Relaxed structures: amorphous SiO2/HfO2 with an oxide layer of 75% Zr and 25% Bi

Each slab has the added oxide between SiO2 below and HfO2 above. Learned potentials melted, quenched and relaxed it. DFT then relaxed only its middle, for up to 12 steps.

A slab (Bi2Hf24O111Si24Zr6), relaxed in r2SCAN:
167
Lattice="10.5 0 0 0 10.5 0 0 0 29" pbc="T T F"
O 2.104 0.169 5.324
O 1.002 2.716 5.261
O 2.278 7.878 5.283
O 9.487 4.816 5.378
O 1.642 5.239 5.39
O 3.65 2.209 5.526
O 10.461 9.365 5.586
Si 0.465 4.179 5.803
Si 2.14 1.703 5.876
Si 1.547 9.244 5.865
O 7.857 9.764 5.932
O 6.905 5.936 6.027
O 4.192 6.049 5.968
Si 2.596 6.413 5.988
O 9.032 7.354 5.969
O 5.622 3.816 6.125
Si 8.516 5.862 6.239
O 6.033 1.217 6.298
Si 9.152 8.893 6.397
Si 4.952 2.414 6.474
Si 5.515 5.344 6.641
Si 6.982 0.121 7
O 0.287 3.91 7.394
O 2.01 1.713 7.512
O 2.138 6.531 7.543
O 1.738 9.137 7.468
O 8.753 5.523 7.803
O 6.092 9.52 7.83
O 8.085 0.843 7.984
O 4.447 2.524 8.024
O 9.304 9.105 8.033
O 5.449 5.414 8.277
O 3.814 0.083 8.392
Si 2.284 7.912 8.365
Si 9.769 4.477 8.494
Si 3.244 1.565 8.554
O 3.886 8.082 8.614
Si 4.805 9.402 8.801
Si 8.927 10.396 9.072
O 6.438 2.992 9.23
O 9.025 3.344 9.347
Si 5.694 4.427 9.537
O 1.167 7.897 9.512
O 0.108 5.341 9.606
O 10.239 0.492 9.892
O 2.933 2.052 10.037
Si 7.678 3.339 10.247
Bi 9.66 7.787 10.185
O 8.228 9.464 10.175
O 4.31 4.349 10.342
O 5.099 9.453 10.395
O 6.996 4.86 10.518
Si 3.224 3.336 10.993
O 1.83 4.115 11.139
Si 0.629 5.135 11.149
O 7.758 2.319 11.439
O 2.906 8.371 11.434
Si 0.089 0.229 11.533
O 0.32 9.039 11.672
O 1.08 6.56 11.786
Si 4.295 9.126 11.778
O 9.819 4.654 11.966
O 1.353 0.924 12.202
Si 1.565 8.053 12.272
O 9.254 0.432 12.365
O 3.702 2.881 12.441
Si 7.857 1.199 12.634
O 6.608 0.232 12.735
O 3.968 10.37 12.745
O 5.133 8.212 12.813
Bi 6.449 6.549 13.361
O 9.412 6.83 13.391
Si 9.579 5.198 13.512
Zr 2.889 1.484 13.557
O 1.696 8.29 13.84
O 8.053 2.01 14.003
O 8.135 4.725 14.077
Zr 5.583 9.867 14.316
O 0.348 4.723 14.362
O 7.169 8.205 14.411
O 4.455 1.192 14.873
O 2.145 2.597 15.027
Zr 9.1 7.856 15.145
O 5.751 5.785 15.201
O 6.971 0.129 15.543
Si 7.621 1.602 15.513
O 2.946 6.231 15.638
O 4.152 9.042 15.637
Zr 1.83 4.456 15.711
O 9.793 9.585 15.66
Hf 2.243 8.081 15.826
O 6.5 2.742 15.968
Hf 7.297 4.671 15.967
O 0.361 6.923 16.166
O 8.317 6.433 16.323
O 8.919 1.843 16.419
O 3.751 4.071 16.519
Zr 4.349 2.123 16.705
Hf 4.505 6.058 17.136
O 3.242 0.524 17.301
O 1.297 8.916 17.441
O 0.828 4.32 17.52
O 8.728 4.317 17.521
O 6.105 4.864 17.6
O 5.891 7.82 17.643
Hf 10.019 9.9 17.606
O 0.679 1.118 17.695
O 3.356 7.776 17.679
O 5.672 0.881 17.755
Hf 9.806 6.137 17.808
Hf 4.66 9.525 17.853
Hf 9.748 2.546 18.126
O 9.003 8.188 18.128
O 8.732 0.532 18.638
O 3.138 2.671 18.778
O 3.478 5.557 18.779
Zr 2.131 0.931 19.077
Hf 2.088 4.317 19.241
Hf 7.189 7.761 19.194
Hf 1.988 8.138 19.218
Hf 6.971 1.139 19.292
Hf 7.156 4.482 19.28
O 8.467 6.088 19.357
O 0.82 6.331 19.407
O 3.368 9.67 19.45
O 8.33 2.793 19.488
O 6.172 9.642 19.591
O 0.665 2.727 19.719
O 5.874 2.824 19.734
O 0.693 9.697 19.687
O 5.993 6.231 19.795
O 7.113 0.981 21.341
O 7.116 4.488 21.344
O 7.115 7.979 21.348
O 1.866 0.985 21.353
O 1.869 4.482 21.36
O 1.866 7.978 21.353
O 4.587 0.973 21.541
O 9.842 0.983 21.543
O 9.843 4.48 21.547
O 4.59 7.974 21.548
O 9.841 7.981 21.541
O 4.592 4.476 21.55
Hf 0.46 2.731 21.842
Hf 5.703 2.725 21.825
Hf 0.461 6.231 21.838
Hf 5.709 6.226 21.835
Hf 0.458 9.73 21.833
Hf 5.704 9.726 21.831
Hf 3.122 0.972 22.938
Hf 8.369 0.98 22.927
Hf 3.125 4.473 22.943
Hf 8.37 4.48 22.93
Hf 3.122 7.972 22.939
Hf 8.373 7.98 22.93
O 1.83 2.725 23.317
O 7.078 2.732 23.293
O 1.83 6.232 23.315
O 7.08 6.231 23.309
O 1.83 9.73 23.305
O 7.078 9.736 23.299
O 4.274 2.72 23.36
O 9.518 2.729 23.363
O 4.274 6.222 23.366
O 9.519 6.232 23.357
O 4.273 9.722 23.363
O 9.519 9.73 23.356

A slab (Bi2Hf24O111Si24Zr6), relaxed in r2SCAN:
167
Lattice="10.5 0 0 0 10.5 0 0 0 29" pbc="T T F"
O 3.56 4.599 5.035
O 1.228 3.155 5.238
O 6.222 5.467 5.29
O 5.62 2.829 5.362
O 1.014 5.761 5.388
O 0.452 0.403 5.633
O 6.392 0.08 5.746
Si 5.069 4.354 5.682
Si 2.032 4.522 5.687
O 8.871 6.285 5.703
O 6.923 8.059 5.811
O 0.21 8.219 5.893
Si 7.275 6.494 6.045
Si 0.953 1.858 6.199
Si 10.4 6.647 6.19
Si 6.131 1.59 6.314
Si 7.186 9.444 6.625
Si 10.399 9.663 6.566
O 8.786 9.761 6.736
O 2.431 1.623 6.809
O 7.603 1.926 6.873
O 10.278 2.245 7.253
O 4.848 4.446 7.289
O 2.263 4.556 7.299
O 5.017 1.381 7.467
O 8.531 4.134 7.629
O 7.056 6.276 7.636
Si 8.781 2.547 7.761
O 0.083 6.417 7.8
Si 3.51 1.493 8.001
O 0.661 9.747 8.011
O 6.623 9.384 8.161
Si 3.548 4.322 8.258
Si 7.683 5.137 8.567
O 3.064 0.186 8.81
O 3.448 2.837 8.905
O 8.826 8.182 8.993
Si 9.842 6.905 9.18
Si 1.524 10.346 9.21
O 8.789 2.21 9.35
O 3.416 5.393 9.476
Si 7.336 8.658 9.473
O 0.643 1.108 9.605
O 8.851 5.697 9.565
O 6.564 4.757 9.669
O 6.566 7.406 10.217
O 0.399 7.242 10.324
Si 10.002 1.913 10.385
O 7.46 9.912 10.497
O 1.749 9.563 10.628
Si 6.461 5.884 10.889
O 0.388 3.145 10.954
Si 3.449 5.525 11.108
O 5.001 5.579 11.517
O 9.343 1.062 11.613
O 2.61 1.543 11.584
O 2.887 6.97 11.729
O 2.653 4.256 11.758
Si 8.315 10.26 11.82
Si 1.713 2.937 11.924
Si 2.396 10.47 11.91
O 7.515 5.631 12.081
Zr 0.515 8.087 12.107
O 9.28 8.982 12.092
O 3.646 9.518 12.34
O 1.123 10.263 12.893
O 7.372 0.215 13.032
O 10.481 6.428 13.027
Si 3.466 7.976 12.957
O 1.078 2.643 13.363
O 4.738 7.387 13.698
Zr 7.853 4.959 13.917
O 2.141 8.116 13.892
O 6.421 3.707 14.137
Hf 0.175 1.04 14.215
Si 0.332 5.936 14.519
O 9.737 4.76 14.799
O 9.416 9.989 14.847
O 1.883 5.662 14.854
Hf 7.615 0.42 14.977
O 8.988 2.018 15.015
O 7.441 6.601 14.969
O 6.474 9.057 15.382
Hf 5.491 7.025 15.518
O 0.093 7.201 15.546
O 1.385 1.029 15.655
O 4.617 5.217 15.803
O 6.034 1.371 15.908
Zr 5.703 3.373 16
O 3.551 2.748 16.106
Zr 2.121 7.875 16.109
Bi 8.716 8.115 16.156
O 3.678 0.203 16.347
O 4.139 8.218 16.339
O 0.948 3.558 16.392
O 7.639 4.239 16.385
Zr 2.623 4.605 16.446
Si 2.678 1.414 16.534
Hf 9.55 3.327 16.575
Hf 5.379 9.956 16.865
O 1.388 9.197 17.241
O 7.577 10.381 17.191
O 2.309 6.44 17.575
O 6.215 6.893 17.773
O 5.764 3.809 18.044
O 8.96 6.922 17.969
O 2.219 1.418 18.115
O 9.438 1.922 18.107
O 9.429 4.471 18.267
Zr 7.524 5.255 18.304
O 2.706 4.116 18.367
O 5.13 9.463 18.748
Hf 8.477 0.193 18.909
O 10.125 9.511 19.202
Bi 1.722 9.989 19.18
Hf 2.432 5.76 19.579
Hf 5.879 7.869 19.611
O 7.668 9.027 19.695
Hf 2.358 2.715 19.799
Hf 9.5 3.13 19.817
Hf 9.344 7.69 19.759
O 7.545 3.994 19.915
Hf 5.503 3.245 19.958
O 0.852 4.072 20.105
O 4.113 6.86 20.115
O 0.706 1.418 20.234
O 7.809 1.47 20.231
O 4.201 1.685 20.16
O 7.591 6.574 20.188
O 0.69 6.8 20.165
O 3.907 4.277 20.374
O 2.396 2.703 21.895
O 5.898 2.706 21.892
O 9.39 2.709 21.896
O 2.412 7.952 21.888
O 5.905 7.955 21.888
O 9.398 7.957 21.894
O 2.401 0.177 22.084
O 5.904 0.18 22.083
O 9.402 0.179 22.086
O 2.404 5.425 22.087
O 5.904 5.427 22.09
O 9.404 5.431 22.098
Hf 0.651 1.293 22.377
Hf 4.152 1.294 22.372
Hf 7.652 1.298 22.375
Hf 0.656 6.54 22.377
Hf 4.156 6.543 22.374
Hf 7.652 6.546 22.38
Hf 2.402 3.957 23.48
Hf 5.901 3.957 23.48
Hf 9.399 3.958 23.484
Hf 2.406 9.205 23.473
Hf 5.905 9.208 23.472
Hf 9.403 9.209 23.477
O 4.151 2.663 23.847
O 0.661 7.911 23.844
O 4.16 7.914 23.845
O 0.646 2.661 23.85
O 7.645 2.664 23.853
O 0.656 5.103 23.91
O 4.15 5.106 23.905
O 7.651 5.108 23.909
O 7.649 7.916 23.852
O 0.654 10.352 23.903
O 4.153 10.356 23.897
O 7.655 10.358 23.9

A slab (Bi2Hf24O111Si24Zr6), relaxed in r2SCAN:
167
Lattice="10.5 0 0 0 10.5 0 0 0 29" pbc="T T F"
O 8.038 7.598 5.105
O 9.515 9.741 5.128
O 1.297 8.131 5.191
O 1.614 5.299 5.308
O 1.598 0.231 5.355
O 8.597 4.931 5.491
O 2.584 2.646 5.604
O 6.602 9.758 5.584
Si 8.099 9.102 5.735
Si 0.568 9.525 5.688
Si 1.216 6.733 6.031
O 4.185 0.449 6.066
O 0.085 3.268 6.103
Si 1.607 3.85 6.112
Si 8.619 6.443 6.069
Si 2.69 1.112 6.188
O 10.165 6.702 6.471
Si 9.147 3.828 6.566
O 7.977 2.748 6.732
Si 5.559 10.349 6.724
O 8.351 9.051 7.347
O 0.426 9.484 7.314
O 7.773 6.522 7.442
O 2.138 6.81 7.366
O 6.371 1.012 7.471
O 2.039 4.202 7.631
O 2.243 1.185 7.757
O 9.152 0.88 7.932
Si 7.746 1.691 7.928
O 5.19 9.317 7.956
O 9.245 4.48 8.075
Si 9.56 9.828 8.102
Si 2.451 5.575 8.379
Si 8.066 5.465 8.622
O 4.051 5.562 8.624
O 6.657 4.666 8.701
Si 2.841 0.925 9.294
O 7.232 2.102 9.422
O 4.67 0.778 9.507
Si 5.282 4.956 9.53
Si 5.295 9.612 9.531
O 2.317 9.929 9.522
O 1.431 5.718 9.613
O 9.474 9.421 9.649
O 8.605 6.101 9.948
O 4.915 3.419 9.977
O 6.821 9.533 9.987
Si 5.791 2.065 10.209
O 4.323 8.719 10.445
O 2.625 1.806 10.648
O 5.638 5.993 10.731
Si 8.267 9.364 10.743
Si 2.764 9.086 10.86
Si 1.38 6.304 11.115
O 1.749 7.88 11.05
Si 8.823 6.436 11.499
O 8.475 8.002 11.578
O 5.96 1.595 11.679
O 8.333 0.004 11.846
O 2.6 5.537 11.825
O 10.393 6.111 11.798
O 2.792 10.105 12.084
Si 2.581 1.233 12.278
Si 6.061 6.215 12.323
O 7.66 5.678 12.379
O 1.187 1.64 12.932
O 5.976 7.649 13.009
O 4.942 5.272 13.085
Si 3.347 5.716 13.269
Si 8.896 10.166 13.34
O 10.429 9.77 13.375
O 3.785 1.532 13.467
Bi 5.906 2.345 13.787
O 3.079 7.201 13.815
O 8.819 1.121 14.143
O 2.655 4.584 14.15
O 7.94 9.274 14.319
Zr 0.543 0.796 14.728
O 6.002 0.463 14.789
Zr 6.144 8.451 14.954
O 2.127 9.942 15.076
Zr 3.76 0.682 15.334
Bi 8.739 3.972 15.408
O 2.128 1.983 15.615
O 4.589 2.783 15.627
Zr 2.213 7.753 15.601
O 7.383 2.524 15.902
O 10.246 2.64 15.865
Zr 2.76 3.818 15.905
O 0.634 6.585 15.888
O 4.457 9.229 15.942
Hf 7.957 0.453 15.983
O 6.159 6.763 15.97
O 9.921 10.128 16.047
O 3.38 6.367 16.421
O 7.024 9.229 16.784
O 3.95 0.911 17.407
O 9.236 4.612 17.443
O 1.365 4.283 17.567
O 3.944 4.265 17.553
Hf 5.074 6.087 17.557
O 6.514 0.996 17.697
O 9.081 1.02 17.724
O 6.463 4.461 17.706
O 1.638 8.278 17.651
O 1.141 0.99 17.847
Hf 0.08 6.281 17.816
O 9.432 7.944 17.767
Zr 5.341 2.731 17.878
Hf 5.233 9.781 17.856
Hf 10.463 2.674 17.984
Hf 10.472 9.739 18.016
O 4.703 7.925 18.233
Hf 2.614 0.949 19.221
Hf 2.655 4.408 19.227
Hf 7.857 4.589 19.194
Hf 7.822 0.992 19.282
O 3.825 2.635 19.344
Hf 2.874 7.938 19.265
Hf 7.985 7.97 19.255
O 9.007 2.843 19.387
O 3.788 6.049 19.386
O 9.095 6.184 19.433
O 3.792 9.827 19.41
O 1.289 6.246 19.506
O 6.579 6.357 19.498
O 9.051 9.756 19.502
O 6.492 2.724 19.644
O 6.546 9.671 19.591
O 1.245 2.769 19.681
O 1.27 9.722 19.713
O 2.405 0.987 21.318
O 7.656 0.987 21.322
O 2.403 4.487 21.32
O 7.655 4.486 21.324
O 2.406 7.987 21.317
O 7.657 7.985 21.322
O 5.128 0.987 21.514
O 10.377 0.987 21.51
O 5.126 4.485 21.514
O 10.376 4.487 21.515
O 5.13 7.986 21.513
O 10.377 7.987 21.514
Hf 0.992 2.738 21.801
Hf 6.243 2.737 21.806
Hf 0.991 6.238 21.801
Hf 6.242 6.235 21.805
Hf 0.993 9.737 21.799
Hf 6.244 9.736 21.804
Hf 3.656 0.985 22.904
Hf 8.908 0.985 22.905
Hf 3.655 4.484 22.905
Hf 8.906 4.486 22.908
Hf 3.656 7.985 22.901
Hf 8.907 7.986 22.907
O 2.36 2.738 23.276
O 4.802 2.735 23.331
O 7.612 2.738 23.281
O 10.054 2.735 23.328
O 2.359 6.241 23.275
O 4.801 6.234 23.326
O 7.61 6.238 23.28
O 10.053 6.237 23.329
O 2.361 9.74 23.274
O 4.803 9.735 23.327
O 7.611 9.739 23.279
O 10.054 9.737 23.327

A slab (Bi2Hf24O111Si24Zr6), relaxed in r2SCAN:
167
Lattice="10.5 0 0 0 10.5 0 0 0 29" pbc="T T F"
O 6.117 7.909 5.128
O 3.55 8.438 5.067
O 8.722 7.001 5.299
O 0.806 8.001 5.261
O 2.307 5.9 5.508
O 5.354 0.035 5.726
Si 2.321 7.546 5.689
O 6.654 5.325 5.769
Si 4.986 8.916 5.753
Si 7.18 6.887 5.859
O 6.625 2.439 6.13
Si 10.06 7.42 6.165
O 7.717 10.283 6.595
Si 6.469 0.862 6.651
O 0.992 3.598 6.702
Si 6.401 3.985 6.712
Si 1.484 5.181 6.756
O 0.138 6.085 6.926
O 9.618 8.591 7.217
O 4.889 4.062 7.281
O 7.299 7.582 7.344
O 2.421 7.739 7.304
O 4.834 8.659 7.36
Si 8.091 9.01 7.582
O 7.447 4.266 7.911
Si 1.266 2.675 8.037
O 2.571 5.163 7.982
O 0.709 1.144 8.149
O 2.777 10.134 8.146
O 2.889 2.609 8.228
Si 3.432 8.661 8.154
O 6.251 1.048 8.275
Si 3.678 4.028 8.348
O 8.014 9.658 9.049
Si 1.394 10.391 9.002
O 8.44 1.895 9.125
O 0.724 8.885 9.074
O 0.581 3.664 9.191
Si 7.782 3.397 9.27
Si 7.402 0.638 9.385
O 4.288 4.585 9.738
O 3.894 8.349 9.658
O 10.195 6.371 9.756
O 8.735 4.346 10.117
Si 10.281 4.752 10.097
O 6.495 3.093 10.201
Si 0.542 7.686 10.174
O 1.953 6.953 10.514
O 1.477 0.241 10.615
O 6.959 0.436 10.918
Si 3.256 7.766 11.008
Si 4.332 5.094 11.262
O 0.201 8.558 11.524
O 0.305 4.539 11.612
O 4.272 6.677 11.592
Si 6.209 3.158 11.795
O 3.062 4.331 11.917
Si 1.311 9.726 11.926
O 5.696 4.664 12.022
O 2.772 8.929 12.036
O 5.079 2.082 12.268
Zr 6.278 0.551 12.744
O 7.478 2.702 12.733
Si 10.405 5.047 13.072
O 9.166 6.048 13.097
O 0.927 10.393 13.329
Si 2.658 4.446 13.448
O 5.94 9.206 13.438
O 1.432 5.598 13.624
O 2.125 3.103 14.123
O 9.991 3.863 14.117
O 7.556 0.324 14.339
O 3.906 5.074 14.257
O 6.393 6.417 14.602
Zr 8.04 2.811 14.732
Si 6.997 9.283 14.688
O 8.363 8.445 14.768
Zr 8.457 6.437 14.921
Si 4.966 5.982 15.174
O 4.198 0.39 15.268
O 6.261 2.352 15.269
O 10.414 6.953 15.333
Bi 0.124 10.111 15.307
O 9.547 1.72 15.477
O 3.955 7.261 15.456
Zr 0.694 2.973 15.617
Zr 1.765 6.639 15.64
Bi 4.3 2.62 15.793
O 8.007 4.592 15.884
O 6.21 8.887 16.063
O 1.501 1.202 16.176
O 1.897 8.629 16.202
O 1.576 4.747 16.296
O 5.24 4.849 16.345
Zr 4.095 9.338 16.27
O 5.13 2.402 17.738
Hf 6.811 4.979 17.738
O 8.09 6.687 17.725
O 0.175 3.079 17.78
O 5.604 6.756 17.918
O 5.411 10.091 17.94
O 0.379 6.609 17.992
O 2.813 6.592 17.962
O 0.298 10.042 17.976
O 2.9 10.041 17.995
O 7.994 10.149 18.016
O 2.665 3.046 18.102
O 7.737 3.021 18.057
Hf 6.742 8.389 18.217
Hf 1.462 1.297 18.301
Hf 6.703 1.262 18.4
Hf 1.5 4.821 18.38
Hf 1.474 8.343 18.386
O 5.304 4.682 19.269
Hf 9.271 3.115 19.438
Hf 4.243 6.523 19.432
Hf 9.355 6.572 19.436
Hf 4.154 3.015 19.486
Hf 9.388 10.087 19.504
Hf 4.174 10.073 19.598
O 10.487 1.385 19.684
O 0 4.782 19.725
O 8 4.927 19.791
O 5.312 8.344 19.75
O 10.498 8.334 19.792
O 2.759 1.252 19.944
O 5.36 1.295 19.929
O 8 8.289 19.883
O 8.021 1.326 19.983
O 2.836 4.844 19.958
O 2.773 8.331 19.959
O 3.909 3.078 21.62
O 9.158 3.076 21.619
O 3.91 6.567 21.619
O 9.159 6.573 21.618
O 3.913 10.068 21.614
O 9.165 10.07 21.618
O 1.379 3.071 21.809
O 6.63 3.073 21.812
O 1.381 6.57 21.809
O 6.631 6.571 21.815
O 1.385 10.071 21.817
O 6.636 10.069 21.807
Hf 2.496 1.322 22.099
Hf 7.748 1.323 22.095
Hf 2.5 4.822 22.101
Hf 7.749 4.822 22.101
Hf 2.5 8.32 22.096
Hf 7.751 8.32 22.1
Hf 5.162 3.071 23.205
Hf 10.411 3.071 23.203
Hf 5.162 6.569 23.206
Hf 10.413 6.57 23.204
Hf 5.165 10.068 23.198
Hf 10.412 10.07 23.206
O 1.056 1.322 23.628
O 3.865 1.323 23.57
O 6.306 1.318 23.62
O 9.113 1.325 23.571
O 1.06 4.818 23.627
O 3.866 4.828 23.579
O 6.31 4.817 23.63
O 9.117 4.828 23.576
O 1.061 8.318 23.626
O 3.869 8.321 23.569
O 6.311 8.322 23.627
O 9.119 8.323 23.576

A slab (Bi2Hf24O111Si24Zr6), relaxed in r2SCAN:
167
Lattice="10.5 0 0 0 10.5 0 0 0 29" pbc="T T F"
O 10.174 3.996 5.064
O 0.719 6.55 5.132
O 10.313 9.225 5.225
O 7.575 3.194 5.366
O 2.319 4.42 5.442
O 6.128 1.006 5.542
O 9.475 1.37 5.455
O 4.923 3.544 5.717
Si 0.816 5 5.696
Si 9.132 2.937 5.772
Si 0.765 8.012 5.835
O 2.261 8.677 5.896
Si 6.217 2.586 6.043
O 4.152 6.164 5.985
Si 10.264 0.127 6.109
O 5.412 8.695 6.119
Si 3.755 4.588 6.215
O 3.888 0.28 6.295
O 1.303 0.606 6.325
Si 5.433 10.312 6.436
Si 2.505 10.096 6.698
Si 4.936 7.294 6.861
O 0.504 5.069 7.294
O 6.242 6.45 7.308
O 9.269 3.171 7.377
O 0.287 7.834 7.38
O 9.679 10.195 7.572
O 6.409 2.52 7.668
O 8.171 8.088 7.729
O 3.454 4.271 7.779
O 6.099 10.469 7.919
Si 9.619 8.668 8.13
Si 9.75 4.507 8.162
O 4.032 7.667 8.165
O 8.523 5.543 8.288
Si 7.463 6.754 8.301
O 2.544 9.824 8.29
Si 6.594 1.3 8.729
Si 3.284 8.707 9.179
Si 3.881 3.828 9.286
O 8.032 1.119 9.439
O 5.377 4.19 9.712
O 10.258 4.283 9.653
O 9.81 8.511 9.71
O 6.859 7.152 9.759
O 5.524 1.373 9.96
O 4.296 9.507 10.119
O 2.262 8.02 10.225
O 2.938 3.123 10.261
Si 5.223 0.039 10.919
Si 8.568 1.123 11.014
Si 9.546 3.821 11.019
O 9.75 2.217 11.099
O 7.985 4.253 11.1
O 6.534 9.564 11.097
Si 6.816 7.957 11.153
Si 9.591 8.693 11.297
O 9.274 10.259 11.531
Bi 6.16 3.359 11.613
O 8.301 7.84 11.824
Si 1.978 8.448 11.786
O 7.327 1.599 11.924
O 5.663 7.251 12.058
O 0.395 8.124 12.07
O 4.584 0.702 12.209
O 10.39 4.473 12.244
O 2.176 9.993 12.165
O 2.981 7.437 12.648
Zr 2.872 1.109 13.222
Si 4.514 7.371 13.192
O 1.722 2.82 13.437
Si 0.424 3.725 13.563
O 9.713 2.768 14.132
O 4.72 5.995 14.118
O 4.755 8.681 14.115
O 4.237 2.267 14.291
O 0.587 5.118 14.591
O 2.632 0.014 14.895
O 6.841 2.022 15.066
O 7.787 4.536 15.395
O 7.669 7.097 15.436
Si 5.279 2.142 15.461
Zr 6.119 5.731 15.614
Zr 8.668 2.311 15.687
Bi 2.556 5.665 15.731
Hf 3.737 9.188 15.713
Zr 9.384 5.658 15.77
O 2.415 7.673 15.813
O 8.944 0.212 15.957
O 5.004 0.672 16.289
O 5.199 3.683 16.266
Zr 8.335 8.89 16.33
O 5.099 7.332 16.373
O 9.975 7.598 16.354
O 9.986 3.818 16.482
O 1.256 5.641 17.827
O 6.715 9.086 17.798
O 6.483 5.625 17.892
O 9.212 5.717 18.035
O 4.027 9.203 17.996
O 1.181 2.12 18.12
O 9.15 2.055 18.065
O 6.498 2.157 18.09
O 3.963 5.607 18.099
O 1.227 9.213 18.095
O 3.985 2.166 18.243
O 9.23 9.146 18.194
Hf 5.261 0.496 18.321
Hf 5.275 7.375 18.329
Hf 0.02 3.835 18.379
Hf 5.266 3.853 18.375
Hf 0.099 7.434 18.358
Zr 0.081 0.412 18.473
Hf 7.847 2.135 19.616
Hf 2.645 5.638 19.611
Hf 7.88 5.646 19.58
Hf 2.662 9.165 19.601
Hf 2.604 2.17 19.654
Hf 7.846 9.13 19.667
O 6.744 0.333 19.796
O 6.759 3.941 19.819
O 1.518 3.955 19.821
O 1.548 7.368 19.794
O 6.767 7.383 19.785
O 1.5 0.398 19.939
O 4.026 0.348 20.046
O 9.266 3.893 20.019
O 4.038 7.442 20.026
O 9.317 7.377 20.044
O 9.283 0.403 20.082
O 4.034 3.931 20.091
O 2.89 2.156 21.733
O 8.141 2.159 21.738
O 2.882 5.642 21.736
O 8.132 5.643 21.738
O 2.889 9.146 21.735
O 8.141 9.146 21.736
O 0.165 2.148 21.928
O 5.416 2.151 21.93
O 0.158 5.645 21.932
O 5.408 5.651 21.937
O 0.165 9.143 21.924
O 5.411 9.147 21.931
Hf 4.3 0.401 22.219
Hf 9.551 0.395 22.218
Hf 4.294 3.899 22.223
Hf 9.541 3.895 22.224
Hf 4.295 7.398 22.223
Hf 9.546 7.394 22.22
Hf 1.632 2.147 23.316
Hf 6.883 2.151 23.32
Hf 1.627 5.643 23.32
Hf 6.878 5.648 23.323
Hf 1.631 9.143 23.316
Hf 6.881 9.148 23.317
O 0.484 0.393 23.743
O 2.923 0.399 23.684
O 5.734 0.399 23.746
O 8.174 0.4 23.684
O 0.477 3.894 23.75
O 2.918 3.897 23.694
O 8.168 3.899 23.699
O 0.48 7.396 23.748
O 2.919 7.396 23.691
O 8.171 7.396 23.689
O 5.727 3.899 23.752
O 5.73 7.402 23.753
